Relaxed surfaces of NbTi3N4 (Cmmm)

Miller indices refer to the conventional cell with roughly a = 6.0 Å, b = 8.6 Å, c = 3.0 Å. A slab's termination, or an adsorbate's site, needn't be the most stable one. Unless it was free, the lattice is the bulk crystal's, which may come from another functional.

A (010) slab (8 N, 2 Nb and 6 Ti atoms), relaxed in RPBE with the first 8 atoms held:
16
Lattice="3.051 0 0 0 6.1193 0 0 0 21.2911" pbc="T T F"
N 0 0 6.066
N 0 3.06 6.172
Ti 1.525 1.508 6.302
Ti 1.525 4.612 6.302
Nb 0 0 8.333
N 1.525 1.583 8.333
Ti 0 3.06 8.333
N 1.525 4.537 8.333
Ti 1.525 1.553 10.52
N 0 3.06 10.454
Ti 1.525 4.567 10.52
N 0 0 10.552
Ti 0 0 12.54
Nb 0 3.06 12.528
N 1.525 1.487 12.748
N 1.525 4.632 12.748

A (010) slab (8 N, 2 Nb and 6 Ti atoms), relaxed in RPBE with the first 8 atoms held:
16
Lattice="3.051 0 0 0 6.1193 0 0 0 21.2911" pbc="T T F"
N 1.525 1.488 6.06
N 1.525 4.631 6.06
Ti 0 0 6.268
Nb 0 3.06 6.276
N 0 0 8.266
Ti 1.525 1.53 8.299
N 0 3.06 8.333
Ti 1.525 4.589 8.299
Ti 0 3.06 10.433
Nb 0 0 10.521
N 1.525 1.589 10.468
N 1.525 4.53 10.468
Ti 1.525 1.504 12.502
Ti 1.525 4.615 12.502
N 0 3.06 12.615
N 0 0 12.768

A (010) slab with H added as an adsorbate (1 H, 16 N, 4 Nb and 12 Ti atoms), relaxed in RPBE with the first 16 atoms held:
33
Lattice="6.1019 0 0 0 6.1193 0 0 0 21.2911" pbc="T T F"
N 0 0 6.066
N 3.051 0 6.066
N 0 3.06 6.172
N 3.051 3.06 6.172
Ti 1.525 1.508 6.302
Ti 4.576 1.508 6.302
Ti 1.525 4.612 6.302
Ti 4.576 4.612 6.302
Nb 0 0 8.333
Nb 3.051 0 8.333
N 1.525 1.583 8.333
N 4.576 1.583 8.333
Ti 0 3.06 8.333
Ti 3.051 3.06 8.333
N 1.525 4.537 8.333
N 4.576 4.537 8.333
N 0 3.06 10.435
Ti 1.49 1.582 10.53
Ti 4.611 1.582 10.53
N 3.051 3.06 10.479
Ti 1.49 4.537 10.53
Ti 4.611 4.537 10.53
N 0 0 10.561
N 3.051 0 10.554
Ti 3.051 0 12.522
Ti 0 0 12.562
Nb 3.051 3.06 12.557
N 1.537 1.478 12.719
N 4.565 1.478 12.719
Nb 0 3.06 12.723
N 1.537 4.642 12.719
N 4.565 4.642 12.719
H 0 3.06 14.551

A (010) slab with H added as an adsorbate (1 H, 16 N, 4 Nb and 12 Ti atoms), relaxed in RPBE with the first 16 atoms held:
33
Lattice="6.1019 0 0 0 6.1193 0 0 0 21.2911" pbc="T T F"
N 1.525 1.488 6.06
N 4.576 1.488 6.06
N 1.525 4.631 6.06
N 4.576 4.631 6.06
Ti 0 0 6.268
Ti 3.051 0 6.268
Nb 0 3.06 6.276
Nb 3.051 3.06 6.276
N 0 0 8.266
N 3.051 0 8.266
Ti 1.525 1.53 8.299
Ti 4.576 1.53 8.299
N 0 3.06 8.333
N 3.051 3.06 8.333
Ti 1.525 4.589 8.299
Ti 4.576 4.589 8.299
N 1.525 1.603 10.473
N 4.576 1.566 10.483
Ti 0.034 3.096 10.456
Ti 3.017 3.096 10.456
N 1.525 4.512 10.467
N 4.576 4.545 10.484
Nb 0.062 6.094 10.502
Nb 2.989 6.094 10.502
Ti 1.525 1.494 12.522
Ti 4.576 1.529 12.489
Ti 4.576 4.611 12.523
N 3.072 3.042 12.599
N 6.081 3.042 12.599
N 3.062 0.004 12.725
N 6.091 0.004 12.725
Ti 1.525 4.594 12.738
H 1.525 4.479 14.486

A (010) slab with S added as an adsorbate (16 N, 4 Nb, 1 S and 12 Ti atoms), relaxed in RPBE with the first 16 atoms held:
33
Lattice="6.1019 0 0 0 6.1193 0 0 0 21.2911" pbc="T T F"
N 0 0 6.066
N 3.051 0 6.066
N 0 3.06 6.172
N 3.051 3.06 6.172
Ti 1.525 1.508 6.302
Ti 4.576 1.508 6.302
Ti 1.525 4.612 6.302
Ti 4.576 4.612 6.302
Nb 0 0 8.333
Nb 3.051 0 8.333
N 1.525 1.583 8.333
N 4.576 1.583 8.333
Ti 0 3.06 8.333
Ti 3.051 3.06 8.333
N 1.525 4.537 8.333
N 4.576 4.537 8.333
N 0 0 10.545
Ti 1.507 1.583 10.503
Ti 4.595 1.583 10.503
N 0 3.06 10.505
N 3.051 3.06 10.455
Ti 1.507 4.537 10.503
Ti 4.595 4.537 10.503
N 3.051 0 10.562
Ti 0 0 12.535
Ti 3.051 0 12.508
Nb 3.051 3.059 12.54
N 1.512 1.496 12.673
N 4.59 1.496 12.673
N 1.512 4.623 12.671
N 4.59 4.623 12.671
Nb 0 3.06 13.151
S 0 3.062 15.342

A (010) slab with S added as an adsorbate (16 N, 4 Nb, 1 S and 12 Ti atoms), relaxed in RPBE with the first 16 atoms held:
33
Lattice="6.1019 0 0 0 6.1193 0 0 0 21.2911" pbc="T T F"
N 0 0 6.066
N 3.051 0 6.066
N 0 3.06 6.172
N 3.051 3.06 6.172
Ti 1.525 1.508 6.302
Ti 4.576 1.508 6.302
Ti 1.525 4.612 6.302
Ti 4.576 4.612 6.302
Nb 0 0 8.333
Nb 3.051 0 8.333
N 1.525 1.583 8.333
N 4.576 1.583 8.333
Ti 0 3.06 8.333
Ti 3.051 3.06 8.333
N 1.525 4.537 8.333
N 4.576 4.537 8.333
N 0.018 0 10.53
N 3.033 0 10.53
Ti 1.525 1.592 10.508
Ti 4.576 1.569 10.465
Ti 1.525 4.527 10.508
Ti 4.576 4.55 10.465
N 3.054 3.06 10.551
N 6.099 3.06 10.551
Ti 0.004 0 12.5
Ti 3.047 0 12.5
N 4.576 1.406 12.511
N 4.576 4.714 12.511
N 1.525 1.506 12.762
Nb 3.083 3.06 12.789
Nb 6.07 3.06 12.789
N 1.525 4.613 12.762
S 4.576 3.06 14.797

A (010) slab (16 N, 4 Nb and 12 Ti atoms), relaxed in RPBE with the first 16 atoms held:
32
Lattice="6.1019 0 0 0 6.1193 0 0 0 21.2911" pbc="T T F"
N 0 0 6.066
N 3.051 0 6.066
N 0 3.06 6.172
N 3.051 3.06 6.172
Ti 1.525 1.508 6.302
Ti 4.576 1.508 6.302
Ti 1.525 4.612 6.302
Ti 4.576 4.612 6.302
Nb 0 0 8.333
Nb 3.051 0 8.333
N 1.525 1.583 8.333
N 4.576 1.583 8.333
Ti 0 3.06 8.333
Ti 3.051 3.06 8.333
N 1.525 4.537 8.333
N 4.576 4.537 8.333
Ti 1.525 1.555 10.524
Ti 4.577 1.555 10.524
N 0 3.06 10.454
N 3.051 3.06 10.455
Ti 1.525 4.565 10.524
Ti 4.577 4.565 10.524
N 0 0 10.552
N 3.051 0 10.552
Ti 0 0 12.543
Ti 3.051 0 12.543
Nb 0 3.059 12.532
Nb 3.051 3.059 12.532
N 1.526 1.488 12.756
N 4.576 1.488 12.756
N 1.526 4.631 12.756
N 4.576 4.631 12.756
